Relaxed structures: Ni(111) on N-ended TaN(11−21) (ε-TaN structure)

The metal film is strained to fit the substrate, and the learned potential PET-MAD placed it. DFT then relaxed the substrate's upper half and the film's two nearest planes, with the rest of the film rigid.

The substrate's slab alone (45 N and 45 Ta atoms), relaxed in r2SCAN+rVV10:
90
Lattice="6.792 5.886 0 -4.2553 11.7721 0 0 0 27.0993" pbc="T T F"
Ta 0.936 1.137 5.503
N -0.17 2.947 5.5
Ta -0.413 5.121 5.502
Ta 5.533 5.121 5.502
N -2.049 6.472 5.503
N 3.898 6.472 5.503
Ta 1.781 7.023 5.503
N 0.675 8.833 5.5
Ta 0.432 11.007 5.502
N -1.203 12.358 5.503
Ta 2.627 12.909 5.503
N 1.521 14.719 5.5
N 1.604 5.009 5.946
N -3.497 10.895 5.946
N 2.45 10.895 5.946
Ta -1.084 8.114 6.273
Ta 4.863 8.114 6.273
Ta -0.238 13.999 6.273
Ta 0.992 3.452 7.27
Ta 3.235 5.393 7.268
Ta 1.837 9.338 7.27
Ta -1.865 11.279 7.268
Ta 4.081 11.279 7.268
Ta 2.683 15.224 7.27
N 1.209 1.311 7.514
N -0.623 4.874 7.514
N 5.324 4.874 7.514
N 2.055 7.197 7.514
N 0.223 10.76 7.514
N 2.9 13.083 7.514
N 3.093 3.297 7.776
N -2.008 9.183 7.776
N 3.938 9.183 7.776
Ta 0.267 6.555 8.24
Ta 6.213 6.555 8.24
Ta 1.113 12.441 8.24
Ta -1.282 3.767 9.216
Ta -2.701 7.691 9.216
Ta 3.246 7.691 9.216
Ta -0.437 9.653 9.216
Ta -1.855 13.577 9.216
Ta 0.409 15.539 9.216
N 0.802 3.241 9.424
N 3.469 5.553 9.424
N 1.648 9.127 9.424
N -1.631 11.439 9.424
N 4.315 11.439 9.424
N 2.493 15.014 9.424
N -0.616 7.573 9.768
N 5.33 7.573 9.768
N 0.229 13.459 9.768
Ta 1.689 4.902 10.212
Ta -3.411 10.787 10.214
Ta 2.535 10.788 10.214
Ta 0.165 2.101 11.133
Ta -1.257 6.027 11.137
Ta 4.692 6.024 11.137
Ta 1.014 7.99 11.135
Ta -0.411 11.912 11.138
Ta 1.857 13.875 11.135
N -1.091 3.914 11.336
N -0.243 9.801 11.337
N 0.6 15.685 11.339
N 3.077 7.452 11.39
N -2.028 13.338 11.387
N 3.921 13.34 11.388
N 0.796 5.961 11.771
N 6.743 5.96 11.773
N 1.639 11.848 11.773
Ta 3.077 3.236 12.156
Ta -2.013 9.118 12.163
Ta 3.935 9.115 12.176
Ta 2.485 6.074 13.05
Ta 0.097 4.232 13.124
Ta 0.951 10.12 13.131
Ta -2.616 11.96 13.055
Ta 3.329 11.961 13.057
Ta 1.797 15.998 13.137
N -1.435 5.845 13.294
N 4.513 5.826 13.297
N -0.59 11.727 13.298
N 2.091 4.209 13.558
Ta -0.078 7.304 13.617
Ta 5.859 7.297 13.613
N -2.996 10.102 13.563
N 2.943 10.108 13.571
Ta 0.77 13.191 13.617
N -1.02 3.175 14.272
N -0.124 9.054 14.306
N 0.752 14.932 14.331

The substrate's slab alone (45 N and 45 Ta atoms), relaxed in r2SCAN+rVV10:
90
Lattice="6.792 5.886 0 -4.2553 11.7721 0 0 0 27.0993" pbc="T T F"
Ta 0.936 1.137 5.503
N -0.17 2.947 5.5
Ta -0.413 5.121 5.502
Ta 5.533 5.121 5.502
N -2.049 6.472 5.503
N 3.898 6.472 5.503
Ta 1.781 7.023 5.503
N 0.675 8.833 5.5
Ta 0.432 11.007 5.502
N -1.203 12.358 5.503
Ta 2.627 12.909 5.503
N 1.521 14.719 5.5
N 1.604 5.009 5.946
N -3.497 10.895 5.946
N 2.45 10.895 5.946
Ta -1.084 8.114 6.273
Ta 4.863 8.114 6.273
Ta -0.238 13.999 6.273
Ta 0.992 3.452 7.27
Ta 3.235 5.393 7.268
Ta 1.837 9.338 7.27
Ta -1.865 11.279 7.268
Ta 4.081 11.279 7.268
Ta 2.683 15.224 7.27
N 1.209 1.311 7.514
N -0.623 4.874 7.514
N 5.324 4.874 7.514
N 2.055 7.197 7.514
N 0.223 10.76 7.514
N 2.9 13.083 7.514
N 3.093 3.297 7.776
N -2.008 9.183 7.776
N 3.938 9.183 7.776
Ta 0.267 6.555 8.24
Ta 6.213 6.555 8.24
Ta 1.113 12.441 8.24
Ta -1.282 3.767 9.216
Ta -2.701 7.691 9.216
Ta 3.246 7.691 9.216
Ta -0.437 9.653 9.216
Ta -1.855 13.577 9.216
Ta 0.409 15.539 9.216
N 0.802 3.241 9.424
N 3.469 5.553 9.424
N 1.648 9.127 9.424
N -1.631 11.439 9.424
N 4.315 11.439 9.424
N 2.493 15.014 9.424
N -0.616 7.573 9.768
N 5.33 7.573 9.768
N 0.229 13.459 9.768
Ta 1.689 4.901 10.219
Ta -3.412 10.787 10.219
Ta 2.535 10.787 10.219
Ta 0.166 2.103 11.136
Ta -1.256 6.025 11.139
Ta 4.691 6.025 11.139
Ta 1.011 7.989 11.136
Ta -0.41 11.911 11.139
Ta 1.857 13.875 11.136
N -1.09 3.914 11.341
N -0.244 9.8 11.341
N 0.601 15.686 11.341
N 3.074 7.45 11.389
N -2.027 13.336 11.389
N 3.92 13.336 11.389
N 0.794 5.962 11.774
N 6.74 5.962 11.774
N 1.639 11.848 11.774
Ta 3.084 3.231 12.159
Ta -2.017 9.117 12.159
Ta 3.929 9.117 12.159
Ta 0.104 4.228 13.138
Ta 2.487 6.07 13.055
Ta 0.95 10.114 13.138
Ta -2.614 11.956 13.055
Ta 3.332 11.956 13.055
Ta 1.795 16 13.138
N -1.433 5.834 13.3
N 4.513 5.834 13.3
N -0.588 11.72 13.3
N 2.101 4.212 13.561
Ta -0.074 7.299 13.618
Ta 5.872 7.299 13.618
N -3 10.098 13.561
N 2.946 10.098 13.561
Ta 0.771 13.185 13.618
N -0.939 3.158 14.328
N -0.094 9.044 14.328
N 0.752 14.93 14.328

The strained film alone (80 Ni atoms), relaxed in r2SCAN+rVV10:
80
Lattice="6.792 5.886 0 -4.2553 11.7721 0 0 0 27.0993" pbc="T T F"
Ni -0.451 1.739 16.624
Ni 3.371 3.504 16.624
Ni 1.035 3.799 16.624
Ni -1.302 4.093 16.624
Ni 4.856 5.565 16.624
Ni 2.52 5.859 16.624
Ni 0.184 6.153 16.624
Ni -2.153 6.447 16.624
Ni 4.005 7.919 16.624
Ni 1.669 8.213 16.624
Ni -0.667 8.508 16.624
Ni -3.004 8.802 16.624
Ni 3.154 10.273 16.624
Ni 0.818 10.568 16.624
Ni -1.518 10.862 16.624
Ni -3.855 11.156 16.624
Ni 2.303 12.628 16.624
Ni -0.033 12.922 16.624
Ni -2.37 13.216 16.624
Ni 1.452 14.982 16.624
Ni 0.818 2.387 18.597
Ni 4.64 4.153 18.597
Ni 2.304 4.447 18.597
Ni -0.033 4.742 18.597
Ni 6.125 6.213 18.597
Ni 3.789 6.508 18.597
Ni 1.453 6.802 18.597
Ni -0.884 7.096 18.597
Ni 5.274 8.568 18.597
Ni 2.938 8.862 18.597
Ni 0.602 9.156 18.597
Ni -1.735 9.45 18.597
Ni 4.423 10.922 18.597
Ni 2.087 11.216 18.597
Ni -0.249 11.511 18.597
Ni -2.586 11.805 18.597
Ni 3.572 13.276 18.597
Ni 1.236 13.571 18.597
Ni -1.101 13.865 18.597
Ni 2.721 15.631 18.597
Ni 0.599 0.975 20.576
Ni 2.084 3.035 20.576
Ni -0.252 3.329 20.576
Ni 3.569 5.095 20.576
Ni 1.233 5.389 20.576
Ni -1.103 5.684 20.576
Ni 5.055 7.155 20.576
Ni 2.718 7.45 20.576
Ni 0.382 7.744 20.576
Ni -1.954 8.038 20.576
Ni 4.203 9.51 20.576
Ni 1.867 9.804 20.576
Ni -0.469 10.098 20.576
Ni -2.806 10.393 20.576
Ni 3.352 11.864 20.576
Ni 1.016 12.158 20.576
Ni -1.32 12.453 20.576
Ni 2.501 14.218 20.576
Ni 0.165 14.513 20.576
Ni 1.65 16.573 20.576
Ni -0.464 1.858 22.577
Ni 3.358 3.624 22.577
Ni 1.022 3.918 22.577
Ni -1.315 4.212 22.577
Ni 4.843 5.684 22.577
Ni 2.507 5.978 22.577
Ni 0.17 6.272 22.577
Ni -2.166 6.567 22.577
Ni 3.992 8.038 22.577
Ni 1.656 8.332 22.577
Ni -0.681 8.627 22.577
Ni -3.017 8.921 22.577
Ni 3.141 10.393 22.577
Ni 0.805 10.687 22.577
Ni -1.532 10.981 22.577
Ni -3.868 11.276 22.577
Ni 2.29 12.747 22.577
Ni -0.046 13.041 22.577
Ni -2.383 13.336 22.577
Ni 1.439 15.101 22.577
